Relaxed point defects in ZrTi2O6 (Pbcn)

Each is one defect in a periodic cell, named by the atoms that it adds and removes. Nearby atoms may have rearranged, and its site needn't be the most stable one. Unless it was free, the lattice is the bulk crystal's, which may come from another functional.

One O vacancy (O95Ti32Zr16), relaxed in r2SCAN:
143
Lattice="0 10.664 0 0 -15.996 -10.0011 -14.2347 0 0" pbc="T T T"
O -13.003 -8.376 -9.854
O -8.343 -5.714 -9.853
O -8.355 -11.043 -9.845
O -5.96 -12.87 -9.68
O -1.172 -10.203 -9.679
O -5.965 -7.538 -9.681
O -1.15 -4.883 -9.68
O -10.872 -12.675 -9.252
O -10.536 -9.995 -9.256
O -10.839 -7.323 -9.251
O -10.503 -4.664 -9.266
Ti -2.393 -14.325 -9.092
Ti -4.711 -11.642 -9.106
Ti -2.412 -8.966 -9.095
Ti -4.722 -6.312 -9.102
Zr -7.126 -9.246 -8.76
Zr -14.233 -6.563 -8.756
Zr -7.12 -3.914 -8.756
Zr -0.048 -11.874 -8.708
Ti -9.533 -11.651 -8.413
Ti -11.839 -8.974 -8.402
Ti -9.524 -6.308 -8.415
Ti -11.812 -3.637 -8.424
O -3.386 -12.643 -8.272
O -3.726 -9.98 -8.263
O -3.405 -7.317 -8.259
O -3.712 -4.654 -8.255
O -13.133 -4.829 -7.881
O -13.105 -10.178 -7.82
O -8.278 -7.537 -7.83
O -8.282 -2.207 -7.833
O -5.886 -11.046 -7.659
O -1.235 -8.367 -7.659
O -5.884 -5.712 -7.658
O -1.24 -3.03 -7.657
O -8.362 -10.288 -7.356
O -8.355 -4.952 -7.354
O -13.005 -2.274 -7.393
O -12.998 -7.599 -7.346
O -5.973 -8.46 -7.181
O -1.162 -5.785 -7.178
O -5.966 -3.126 -7.181
O -1.191 -11.094 -7.138
O -10.528 -6 -6.752
O -10.53 -0.668 -6.763
O -10.844 -8.671 -6.74
O -10.828 -3.327 -6.745
Ti -4.729 -9.685 -6.602
Ti -2.407 -7.014 -6.602
Ti -4.72 -4.353 -6.597
Ti -2.423 -1.689 -6.589
Zr -7.124 -6.749 -6.254
Zr -0.01 -4.089 -6.259
Zr -7.123 -1.421 -6.254
Zr -0.014 -9.401 -6.234
Ti -11.83 -7.009 -5.9
Ti -9.525 -4.347 -5.911
Ti -11.839 -1.697 -5.937
Ti -9.522 0.98 -5.912
O -3.409 -8.674 -5.765
O -3.717 -6.01 -5.756
O -3.405 -3.345 -5.756
O -3.732 -0.677 -5.754
O -8.278 -8.457 -5.33
O -13.087 -5.786 -5.337
O -8.267 -3.121 -5.333
O -13.09 -0.464 -5.348
O -1.236 -7.621 -5.164
O -5.882 -4.954 -5.157
O -1.236 -2.299 -5.16
O -5.891 0.378 -5.156
O -8.349 -5.706 -4.85
O -13.006 -3.05 -4.858
O -8.36 -0.379 -4.855
O -13.019 2.309 -4.813
O -1.153 -4.888 -4.669
O -5.965 -2.205 -4.679
O -1.161 0.459 -4.665
O -5.965 3.124 -4.681
O -10.845 -1.987 -4.254
O -10.522 0.676 -4.25
O -10.52 -4.653 -4.25
O -10.856 3.349 -4.226
Ti -4.714 -6.319 -4.096
Ti -2.398 -3.657 -4.097
Ti -4.72 -0.985 -4.092
Ti -2.422 1.683 -4.111
Zr -7.12 -3.915 -3.76
Zr -14.226 -1.255 -3.767
Zr -7.121 1.42 -3.752
Zr -14.229 4.068 -3.745
Ti -11.833 -3.65 -3.411
Ti -9.528 -0.99 -3.416
Ti -11.827 1.673 -3.398
Ti -9.517 4.353 -3.401
O -3.716 -4.657 -3.259
O -3.396 -1.989 -3.259
O -3.721 0.677 -3.254
O -3.401 3.343 -3.248
O -13.078 0.43 -2.857
O -8.274 -2.21 -2.833
O -8.264 3.123 -2.832
O -13.06 5.758 -2.81
O -5.88 -0.379 -2.65
O -1.247 2.285 -2.681
O -5.876 4.946 -2.654
O -1.236 -3.062 -2.65
O -8.349 0.372 -2.352
O -13.008 -2.301 -2.349
O -8.337 5.714 -2.35
O -5.96 -3.129 -2.182
O -1.145 -0.464 -2.179
O -5.959 2.205 -2.177
O -13.056 2.959 -2.244
O -1.143 4.861 -2.171
O -10.519 -0.681 -1.755
O -10.828 1.99 -1.755
O -10.834 7.321 -1.756
O -10.477 4.655 -1.745
Ti -2.406 -1.691 -1.596
Ti -4.711 0.986 -1.594
Ti -2.383 3.628 -1.589
Ti -4.714 6.309 -1.602
Zr -7.123 -1.424 -1.259
Zr -0.024 1.223 -1.297
Zr -7.118 3.914 -1.253
Zr -0.003 6.565 -1.253
Ti -9.518 0.978 -0.915
Ti -11.829 3.653 -0.901
Ti -9.526 6.304 -0.914
Ti -11.834 8.979 -0.911
O -3.713 -0.675 -0.758
O -3.378 1.989 -0.751
O -3.703 4.649 -0.76
O -3.404 7.325 -0.758
O -13.058 -0.422 -0.336
O -8.27 2.207 -0.331
O -13.108 4.809 -0.288
O -8.273 7.535 -0.331
O -5.875 0.385 -0.152
O -1.135 2.99 -0.18
O -5.882 5.708 -0.16
O -1.234 8.38 -0.157
